Relaxed structures: amorphous Ta63Ti29Sc8 oxide

A learned potential made each cell by melting and quenching, and DFT then relaxed it at 0 K.

A cell of the glass, with its volume free (O70Sc3Ta19Ti9), relaxed in r2SCAN+rVV10:
101
Lattice="11.0213 0 0 0 11.0213 0 0 0 11.0213" pbc="T T T"
O 5.877 8.3 0.442
O 3.419 4.049 0.504
O 3.97 6.626 0.485
O 9.564 6.805 0.46
Ta 7.647 7.601 0.561
O 1.577 0.35 0.652
Ta 0.274 7.306 0.848
O 10.208 1.299 0.899
O 4.468 1.919 0.963
O 1.075 2.953 1.011
Ta 4.067 8.564 0.985
O 4.369 10.422 1.097
Ta 5.989 0.429 1.422
O 8.302 3.748 1.407
O 1.808 8.535 1.708
Sc 10.416 4.185 1.918
O 0.597 5.894 2.092
Ta 0.613 1.397 2.264
Ta 3.9 3.215 2.403
O 7.891 7.771 2.389
O 10.457 8.367 2.438
O 6.718 1.875 2.472
O 5.491 4.23 2.491
O 6.825 10.226 2.473
O 4.29 8.205 2.786
O 2.513 1.637 2.994
Ti 7.141 3.551 2.971
O 2.704 4.468 3.05
O 10.807 2.708 3.248
O 0.288 10.803 3.203
O 8.878 4.566 3.53
Ta 1.016 9.061 3.459
Ti 9.078 8.333 3.778
Ti 1.927 5.806 4.041
O 4.506 2.331 4.131
O 4.599 10.533 4.121
O 2.265 7.652 4.163
Ti 3.918 8.766 4.52
O 2.327 10.103 4.523
Sc 6.576 10.089 4.468
O 0.28 5.495 4.572
Ta 3.237 0.871 4.739
O 8.619 9.817 4.696
O 6.877 3.43 4.773
O 8.661 6.962 4.827
O 10.861 8.482 4.91
O 5.673 8.272 4.982
Ta 9.477 5.245 5.161
O 7.035 0.808 5.354
O 2.932 5.553 5.525
O 1.729 1.55 5.78
Ta 5.872 2.269 5.892
O 10.42 3.683 6.112
O 4.372 1.031 6.239
O 3.793 8.748 6.494
Ti 8.511 10.928 6.505
O 9.381 1.409 6.58
O 8.251 4.898 6.609
O 4.769 3.672 6.662
O 10.261 6.404 6.743
O 6.893 9.728 6.661
Ti 10.819 8.175 6.822
Ta 0.816 2.79 6.901
O 5.156 6.357 6.868
Ta 5.83 8.217 7.022
Ta 3.787 5.152 7.165
O 9.991 9.865 7.209
O 1.973 4.085 7.364
O 1.414 8.113 7.44
O 6.941 2.289 7.524
Sc 8.872 3.113 7.611
Ti 8.771 6.328 7.934
O 7.287 7.298 7.892
Ta 3.062 8.711 8.336
O 10.893 2.581 8.509
O 9.781 7.906 8.552
O 4.981 8.791 8.636
O 2.271 10.386 8.627
O 8.166 10.949 8.563
O 3.194 6.584 8.651
O 8.821 4.885 9.009
O 3.94 4.265 9.116
O 4.971 1.343 9.19
Ta 9.563 9.767 9.243
Ti 6.903 1.435 9.316
O 10.842 0.183 9.645
O 8.526 2.379 9.555
O 2.158 2.155 9.806
Ta 3.938 2.57 10.145
O 6.338 3.17 10.302
Ta 3.024 5.608 10.37
O 2.848 8.782 10.38
Ti 1.436 10.233 10.353
Ta 0.11 2.201 10.501
O 0.104 8.909 10.541
Ta 7.99 4.073 10.61
O 1.264 6.177 10.588
O 8.391 9.043 10.56
O 10.142 3.816 10.842
O 6.945 0.424 10.88
O 7.216 5.853 10.924

A cell of the glass, with its volume free (O71Sc2Ta20Ti9), relaxed in r2SCAN+rVV10:
102
Lattice="11.0696 0 0 0 11.0696 0 0 0 11.0696" pbc="T T T"
O 1.929 4.563 0.075
Ti 6.575 9.338 0.055
Ta 3.614 7.576 0.216
Ta 8.491 3.532 0.331
O 4.795 9.165 0.265
Ta 10.65 10.836 0.308
O 10.284 1.612 0.394
Ta 0.219 5.899 0.36
O 6.986 4.633 0.519
O 9.3 5.825 0.507
O 7.468 2.055 0.6
O 1.834 7.13 0.82
O 5.137 6.553 0.91
Sc 5.606 1.56 1.145
O 7.757 8.281 1.055
O 1.043 9.721 1.065
O 6.797 10.674 1.231
O 4.774 3.455 1.317
O 1.767 2.435 1.535
O 3.736 0.329 1.639
O 10.722 7.488 1.637
O 9.499 10.322 1.697
Ta 5.692 5.023 1.906
Ti 8.945 6.97 1.896
Ti 2.275 4.083 2.034
O 0.684 5 2.133
O 9.122 3.576 2.168
O 3.402 8.004 2.364
Ta 1.403 8.509 2.48
O 3.672 5.223 2.617
O 7.565 5.792 2.66
Ta 7.853 9.797 2.684
O 5.601 1.147 3.175
O 6.507 3.733 3.398
Ta 3.489 0.57 3.462
O 9.768 5.939 3.481
O 8.408 8.12 3.49
O 2.359 9.982 3.496
O 6.111 9.457 3.561
O 5.506 6.433 3.723
O 1.623 6.862 3.696
Ta 8.489 4.247 3.805
O 0.129 9.164 3.818
O 1.757 3.899 3.982
Ta 3.584 6.678 3.968
O 1.717 1.131 4.092
O 3.852 2.483 4.126
Ti 0.306 5.464 4.133
O 8.389 10.84 4.098
Ti 7.204 6.915 4.455
O 10.504 1.052 4.678
Ta 6.097 2.228 4.676
O 8.069 2.443 4.694
Ti 0.552 2.56 4.739
O 10.282 3.865 4.653
Ti 0.812 10.552 4.785
O 4.349 10.991 5.002
O 7.831 5.459 5.242
O 3.911 8.156 5.169
Ta 5.314 9.343 5.308
O 3.392 5.39 5.396
Ta 3.269 3.486 5.646
Ta 8.842 0.658 5.74
O 0.469 6.093 5.825
O 6.756 8.113 5.752
O 6.78 0.695 5.869
O 5.288 3.437 5.859
O 1.378 2.941 6.226
O 1.977 10.16 6.187
O 10.39 10.386 6.234
O 9.298 2.11 6.912
O 3.534 2.189 7.043
O 5.126 9.785 7.213
O 8.351 10.554 7.38
O 2.044 7.748 7.585
Ta 0.708 6.365 7.694
O 10.263 7.854 7.743
O 10.347 4.957 7.805
Ta 2.486 9.601 7.94
Ti 6.519 10.802 7.881
O 2.083 5.011 8.012
Ta 10.062 9.632 8.008
O 6.028 1.367 8.313
Ta 9.864 3.255 8.28
O 0.765 10.067 8.478
O 3.276 0.13 8.698
Ta 4.256 1.968 8.79
O 0.156 2.25 8.975
O 4.65 3.842 8.974
O 8.435 3.356 9.439
O 6.821 9.883 9.437
Ti 3.094 4.642 9.468
O 2.594 2.698 9.724
O 0.421 6.489 9.683
O 3.649 6.324 9.907
O 2.866 8.914 9.896
O 9.719 10.117 9.893
O 4.671 1.111 10.515
O 1.33 0.601 10.727
Ta 0.963 2.555 10.798
O 10.63 3.994 10.845
Sc 3.205 10.777 10.814

A cell of the glass, with its volume free (O71Sc2Ta20Ti9), relaxed in r2SCAN+rVV10:
102
Lattice="11.0332 0 0 0 11.0332 0 0 0 11.0332" pbc="T T T"
O 7.632 2.857 0.001
O 5.095 0.961 0.163
O 0.137 3.869 0.397
O 0.719 6.453 0.427
O 8.146 6.581 0.576
O 4.699 9.547 0.667
O 2.079 10.98 0.814
Ta 8.033 8.292 1.248
Ta 3.886 0.241 1.343
O 0.59 8.896 1.286
O 9.753 1.732 1.436
Ta 10.949 10.668 1.392
O 6.208 4.687 1.494
O 6.042 7.552 1.509
O 8.662 4.32 1.599
O 3.09 5.135 1.63
Ta 2.269 6.752 1.603
Ta 4.492 3.646 1.808
Ta 10.461 3.429 2.032
O 9.273 9.942 1.993
O 3.523 1.99 2.054
O 3.492 7.939 2.489
O 5.982 2.598 2.746
O 9.014 7.546 2.83
Ti 5.139 8.599 2.828
O 7.086 9.322 2.794
O 0.613 0.28 2.97
O 1.016 3.075 2.965
Ta 7.391 3.772 2.955
O 4.512 10.535 3.098
O 1.128 6.831 3.2
O 10.25 4.97 3.309
O 8.847 2.708 3.695
O 3.894 4.057 3.66
Ta 10.451 6.708 3.931
Ta 8.531 9.442 4.128
Ti 2.357 3.334 4.205
O 7.003 5.118 4.156
O 5.535 7.511 4.218
O 9.526 0.079 4.409
Ti 0.659 10.161 4.436
O 10.491 8.73 4.482
O 2.416 9.797 4.456
O 2.66 1.614 4.912
Ta 3.829 0.033 4.985
Ti 9.522 1.761 5.192
O 8.14 7.699 5.224
O 5.423 1.082 5.262
O 1.615 4.412 5.42
Ta 6.673 6.577 5.418
O 7.369 10.171 5.357
O 10.538 6.13 5.721
O 0.156 2.344 5.836
O 0.523 10.837 6.047
O 9.186 3.674 6.141
O 4.872 9.796 6.108
Ti 10.98 4.403 6.267
O 8.282 1.333 6.448
Ta 6.474 0.346 6.69
O 7.02 4.995 6.722
O 2.989 0.142 6.788
Ti 1.623 1.484 6.809
O 5.507 6.95 6.863
O 6.353 2.246 7.442
O 2.341 8.646 7.416
Ta 7.881 3.268 7.526
O 2.574 2.756 7.647
Sc 0.583 9.629 7.708
Ta 3.835 9.622 7.83
O 9.787 9.011 7.869
O 0.062 4.411 8.05
O 7.282 10.047 8.068
O 5.216 0.205 8.179
Ti 6.024 5.763 8.211
O 0.862 0.669 8.289
O 4.571 4.679 8.329
O 7.646 7.101 8.432
O 9.076 2.406 8.815
Ta 8.293 8.716 8.91
O 7.184 4.34 9.038
O 4.958 8.599 9.08
O 10.994 6.93 9.161
Ta 3.301 3.586 9.293
O 3.176 10.536 9.378
O 2.071 4.849 9.704
O 0.92 9.448 9.715
Ta 0.112 5.18 9.827
Ti 1.696 0.425 9.958
Sc 5.94 10.665 9.989
O 2.402 2.044 10.132
O 9.304 4.958 10.143
O 5.938 6.129 10.226
O 7.884 0.222 10.389
Ta 8.974 1.642 10.557
Ti 0.146 8.132 10.574
O 6.963 8.866 10.619
O 10.777 0.527 10.681
O 9.384 8.688 10.708
Ta 5.052 7.776 10.809
O 4.36 3.597 10.931
Ta 7.527 4.86 10.919
O 3.263 7.299 10.99

A cell of the glass, with its volume free (O70Sc3Ta19Ti9), relaxed in r2SCAN+rVV10:
101
Lattice="10.8669 0 0 0 10.8669 0 0 0 10.8669" pbc="T T T"
O 6.285 10.232 0.308
Ta 9.916 1.326 0.392
O 8.477 2.829 0.439
Sc 5.635 4.038 0.647
O 10.838 3.111 0.712
O 7.446 7.686 0.754
O 2.878 0.322 0.862
O 6.071 1.935 0.937
Ta 1.864 3.842 0.908
Sc 8.246 9.504 1.112
Ta 4.556 10.156 1.067
O 5.373 6.004 1.227
O 3.816 3.528 1.346
O 4.548 8.289 1.269
O 0.507 7.657 1.375
O 8.332 0.634 1.452
O 9.312 5.018 1.833
O 10.817 0.793 1.983
O 2.24 5.209 2.135
Ta 7.395 2.121 2.374
Ta 6.196 7.428 2.399
O 6.829 3.878 2.502
O 1.692 2.735 2.562
O 9.533 9.083 2.752
O 4.627 10.695 2.844
O 7.093 9.117 2.872
O 9.184 2.606 3.188
Ta 0.062 7.859 3.169
Ti 3.371 4.065 3.273
Ti 0.257 1.948 3.371
O 7.226 6.285 3.4
Ta 9.585 4.58 3.677
O 10.766 6.067 3.704
O 6.573 1.273 3.849
O 3.994 2.322 3.835
O 4.842 4.937 3.763
O 5.06 7.702 3.902
O 1.592 8.576 3.884
Ti 4.533 0.806 4.393
Ti 8.341 9.255 4.405
O 0.105 3.605 4.556
O 8.646 0.153 4.779
O 0.702 0.89 4.779
O 2.469 4.531 4.825
Ta 6.445 4.986 4.801
O 8.409 4.926 5.015
O 9.684 8.029 5.09
O 3.843 9.519 5.107
O 6.591 3.239 5.528
Ti 2.332 8.449 5.615
O 7.004 8.888 5.573
Ta 7.53 1.411 5.748
Ta 5.174 8.208 5.745
O 3.189 0.983 5.949
O 5.646 0.886 6.049
O 5.973 6.303 6.021
O 1.11 6.808 5.992
Ta 1.213 4.767 6.162
Ta 1.342 0.754 6.529
O 8.874 2.514 6.541
O 3.593 7.414 6.471
O 1.449 9.717 6.55
O 10.275 5.195 6.714
Ta 10.16 7.14 6.918
O 0.878 2.745 6.974
O 7.814 0.217 7.277
O 4.981 9.638 7.405
O 9.871 9.007 7.54
Ta 4.46 0.755 7.572
O 2.366 4.887 7.648
O 10.614 0.63 7.718
Ti 10.042 2.542 7.897
O 4.29 2.64 7.852
O 8.513 6.752 7.958
O 2.61 0.522 8.314
O 0.411 7.088 8.496
Ta 9.074 10.349 8.519
Ti 3.483 3.988 8.758
O 5.783 0.723 8.979
O 9.903 3.854 9.113
O 7.807 9.006 9.224
Sc 5.806 9.453 9.199
O 8.817 1.459 9.286
O 5.799 7.376 9.507
O 6.284 3.235 9.614
Ta 7.798 6.947 9.713
O 4.481 5.057 9.913
O 2.443 3.245 9.986
O 3.922 9.752 10.005
Ti 6.967 1.802 10.105
O 1.131 9.151 10.104
Ta 2.094 10.715 10.081
O 0.664 1.076 10.173
Ta 0.811 7.207 10.339
O 7.658 5.185 10.386
O 9.63 6.703 10.419
O 2.686 6.976 10.353
O 9.563 10.295 10.495
Ti 4.454 6.757 10.656
O 0.706 5.255 10.833
Ta 9.568 4.632 10.866

A cell of the glass, with its volume free (O71Sc2Ta20Ti9), relaxed in r2SCAN+rVV10:
102
Lattice="10.8977 0 0 0 10.8977 0 0 0 10.8977" pbc="T T T"
O 6.617 0.964 0.109
Sc 8.692 5.436 0.248
O 5.957 3.612 0.331
O 10.448 2.186 0.36
Ti 0.05 0.322 0.472
O 9.062 7.455 0.679
O 4.051 1.724 0.899
O 5.459 6.442 0.993
O 3.182 8.751 0.992
Ta 3.458 10.88 1.274
O 1.668 0.447 1.382
O 0.583 7.064 1.416
Ta 5.84 2.165 1.5
Ta 1.329 5.24 1.462
O 7.736 9.812 1.754
O 10.064 0.138 1.981
O 7.647 5.002 1.99
O 10.143 4.952 1.979
O 2.947 6.084 2.071
O 7.793 2.341 2.212
O 5.289 10.802 2.187
O 1.677 3.619 2.364
Ti 6.316 6.263 2.643
Sc 9.855 7.17 2.563
Ti 3.216 7.783 2.616
Ta 8.843 3.677 2.985
Ti 8.804 10.438 3.1
O 5.209 2.725 3.175
O 4.984 7.925 3.16
O 7.772 7.213 3.279
O 3.216 9.871 3.327
O 9.698 8.943 3.649
O 2.758 1.815 3.916
O 10.475 2.919 3.932
Ta 5.379 9.79 3.943
O 5.695 5.336 4.019
O 1.908 7.872 3.976
Ta 1.592 3.34 4.244
O 7.253 9.558 4.193
O 0.515 0.211 4.445
O 8.741 0.903 4.35
O 8.095 4.258 4.529
O 1.248 5.261 4.477
O 5.034 0.518 4.763
Ti 4.346 2.217 4.768
O 9.993 6.835 4.795
Ta 1.752 9.794 4.789
Ta 8.429 7.976 5.016
O 3.126 3.711 5.445
Ta 10.148 1.446 5.47
O 6.063 2.935 5.74
Ta 6.547 4.918 5.739
Ta 0.969 6.788 5.651
O 5.292 8.931 5.734
O 7.451 6.59 5.847
O 0.659 8.698 5.902
O 0.948 2.503 6.045
O 2.764 10.467 6.17
O 8.938 2.53 6.448
O 4.954 5.494 6.578
O 2.683 6.961 6.581
O 8.23 8.998 6.617
O 6.887 0.335 6.684
O 10.12 0.11 6.819
O 3.803 1.763 6.77
Ta 7.163 2.067 7.117
Ti 2.413 2.949 7.216
O 0.291 5.988 7.213
Ta 6.314 9.315 7.284
O 7.233 4.317 7.547
Ti 3.744 6.085 7.74
Ta 3.236 0.202 7.976
O 2.543 4.688 8.026
O 6.024 7.718 8.216
O 4.938 10.361 8.152
O 2.062 9.606 8.375
Ta 9.394 10.328 8.462
O 8.483 1.38 8.633
O 2.276 1.744 8.608
O 0.112 3.586 8.59
O 6.005 2.393 8.65
O 10 8.583 8.798
Ti 0.717 5.352 8.898
O 7.519 9.883 8.884
O 4.971 5.224 9.196
O 10.792 0.646 9.286
Ta 6.483 4.076 9.391
O 3.773 7.413 9.391
Ta 9.872 2.431 9.507
O 1.293 7.182 9.576
O 10.128 5.918 9.835
O 7.211 5.964 9.931
O 8.418 3.662 10.023
Ta 2.392 8.731 10
Ta 5.599 7.041 10.097
O 3.397 10.535 10.244
Ti 10.479 7.779 10.383
O 1.563 4.787 10.63
O 9.196 10.361 10.558
O 5.992 8.786 10.724
O 0.718 9.315 10.838
Ta 7.295 10.171 10.89

A cell of the glass, with its volume free (O70Sc3Ta19Ti9), relaxed in r2SCAN+rVV10:
101
Lattice="10.9642 0 0 0 10.9642 0 0 0 10.9642" pbc="T T T"
O 3.999 1.173 0.144
O 3.657 5.114 0.15
O 0.193 9.24 0.435
O 9.201 10.893 0.39
Ti 6.895 3.886 0.493
O 8.92 7.266 0.495
Ti 2.908 10.617 0.503
O 6.9 0.668 0.732
Ta 3.265 6.898 0.685
O 10.942 5.499 1.014
Sc 6.609 7.476 0.986
O 2.312 2.948 1.142
O 7.392 9.301 1.219
O 5.298 3.021 1.256
O 2.647 8.798 1.338
Ta 5.344 1.052 1.666
O 4.549 10.255 1.7
O 1.739 0.252 1.761
Ta 9.703 6.435 2.036
O 7.695 4.023 2.136
O 4.881 7.54 2.208
Ta 0.738 9.431 2.205
Ti 8.497 10.821 2.205
O 2.636 6.21 2.389
O 7.66 6.617 2.543
O 0.119 2.835 2.627
O 10.746 7.791 2.727
O 8.693 1.538 2.753
Ta 1.961 2.3 2.933
O 10.323 10.414 2.986
O 3.808 1.451 3.076
Ti 3.89 8.785 3.063
O 6.274 1.09 3.354
Ta 9.393 3.159 3.449
O 9.611 5.121 3.433
O 1.991 9.027 3.691
O 2.619 3.802 3.77
Ta 7.07 5.255 3.821
O 8.092 9.84 3.786
O 5.18 5.139 3.862
Ti 3.352 5.543 3.885
O 1.3 1.225 4.446
O 4.552 9.949 4.36
O 3.668 7.454 4.553
Ta 4.953 0.748 4.673
O 7.802 3.677 4.683
O 10.165 2.863 5.13
Ta 9.481 9.659 5.067
O 1.992 5.838 5.209
O 7.653 6.179 5.261
O 0.028 8.402 5.34
Ta 1.97 7.939 5.448
O 3.744 1.831 5.667
O 10.007 0.278 5.876
Ti 0.358 1.59 5.889
O 6.177 0.611 6.133
Sc 8.556 4.735 6.449
O 2.582 9.389 6.378
O 8.754 8.85 6.501
O 10.52 5.445 6.609
O 1.362 3.16 6.65
Ta 1.337 5.112 6.967
O 3.507 4.286 7.147
O 6.72 4.364 7.204
O 1.439 7.127 7.193
O 1.561 0.838 7.281
Sc 10.24 7.699 7.348
Ta 3.039 2.174 7.408
O 5.713 9.396 7.437
O 9.084 3.057 7.673
O 8.452 6.481 7.819
O 5.085 2.3 7.882
Ta 5.7 0.346 7.967
O 3.773 0.327 8.052
Ta 5.189 4.421 8.104
Ti 2.181 10.029 8.114
O 5.141 6.373 8.314
O 0.416 9.452 8.265
O 7.509 0.776 8.842
Ta 5.2 8.216 8.843
O 3.415 8.751 8.797
O 1.27 4.927 8.863
Ta 8.912 2.053 9.145
O 2.878 2.805 9.273
O 9.058 9.562 9.281
O 10.483 1.096 9.366
O 10.377 7.197 9.353
Ta 8.527 6.43 9.678
O 5.724 10.229 9.731
O 7.071 8.098 9.839
O 5.476 3.781 9.889
O 9.56 4.896 9.864
Ti 10.675 10.231 9.892
O 1.878 10.64 9.98
Ti 0.352 5.823 10.142
Ta 7.59 10.046 10.422
O 8.132 2.898 10.632
O 1.788 6.972 10.573
O 7.036 5.621 10.834
O 4.787 7.674 10.753
Ta 3.703 3.218 10.894
